Relaxed structures: In0.125Ga0.875As0.625Sb0.375/Al0.5625Ga0.4375As0.375Sb0.625 on InP(001)

Each layer is strained to the substrate's lattice, and an alloy is one quasirandom cell.

A superlattice of the two layers (Al15As24Ga31In2Sb24), relaxed in r2SCAN:
96
Lattice="8.3226 0 0 0 8.3226 0 0 0 35.7027" pbc="T T T"
Ga 0.006 0.017 0.843
Ga 4.146 8.318 0.833
Ga 0.03 4.136 0.876
Ga 4.116 4.162 0.866
As 2.071 0.006 2.221
As 6.242 0.005 2.168
As 6.241 4.144 2.211
As 2.066 4.146 2.307
Ga 6.297 6.264 3.529
Ga 6.237 2.042 3.583
Ga 1.999 6.278 3.616
Ga 2.078 2.032 3.663
As 4.199 1.985 5
As 8.281 1.99 4.985
As 8.271 6.337 4.987
Sb 4.188 6.313 5.07
Ga 8.229 0.009 6.463
In 8.243 4.163 6.466
Ga 4.266 0.115 6.589
In 4.259 4.027 6.615
Sb 2.049 0.048 8.027
As 6.286 0.042 8.021
Sb 2.041 4.126 8.218
As 6.301 4.132 8.208
Ga 6.252 6.287 9.442
Ga 6.344 2.046 9.551
Ga 2.084 6.299 9.615
Ga 1.954 2.032 9.736
Sb 4.194 2.056 11.106
As 8.265 2.054 11.118
Sb 4.212 6.269 11.107
Sb 8.282 6.269 11.104
Ga 8.292 0.102 12.604
Ga 8.286 4.059 12.56
Ga 4.189 0.007 12.706
Ga 4.192 4.157 12.664
As 2.043 4.13 13.948
As 2.046 0.032 13.981
As 6.277 0.034 14.046
As 6.277 4.131 14.04
Ga 1.974 6.234 15.285
Ga 2.075 2.089 15.388
Ga 6.353 6.253 15.358
Ga 6.248 2.071 15.462
As 0.03 2.072 16.817
As 4.131 2.073 16.801
As 0.031 6.259 16.805
Sb 4.138 6.252 16.769
Al 0.02 4.165 18.141
Al 0.088 0.007 18.216
Ga 4.147 4.076 18.218
Al 4.057 0.102 18.284
As 2.061 0.015 19.724
Sb 6.247 0.02 19.758
Sb 6.255 4.143 19.754
Sb 2.073 4.154 19.786
Al 2.072 1.949 21.248
Ga 2.095 6.363 21.23
Al 6.223 6.241 21.333
Al 6.247 2.083 21.379
Sb 0.044 2.041 22.9
Sb 4.116 2.049 22.921
Sb 0.039 6.284 22.85
Sb 4.119 6.275 22.912
Ga 0.113 4.175 24.385
Ga 4.037 4.164 24.467
Al 0.01 8.313 24.525
Ga 4.154 -0.001 24.557
As 2.034 4.165 25.909
Sb 6.275 4.167 25.895
As 2.055 8.319 25.914
As 6.277 8.32 25.91
Ga 2.005 2.077 27.29
Ga 2.007 6.245 27.293
Al 6.355 1.967 27.379
Al 6.355 6.358 27.381
As 0.045 2.038 28.809
Sb 4.135 2.04 28.827
As 0.045 6.284 28.807
Sb 4.139 6.282 28.82
Al 0.014 4.163 30.122
Ga 4.158 4.166 30.322
Al 0.112 8.319 30.265
Al 4.015 8.315 30.471
Sb 2.037 4.162 31.816
Sb 6.294 4.161 31.804
Sb 6.276 8.32 31.833
As 2.01 8.305 31.876
Al 2.056 1.984 33.319
Ga 2.038 6.303 33.35
Al 6.248 2.088 33.418
Al 6.26 6.231 33.421
Sb 0.024 2.08 34.972
Sb 4.121 2.079 34.961
Sb 0.018 6.236 35.011
Sb 4.122 6.239 34.953
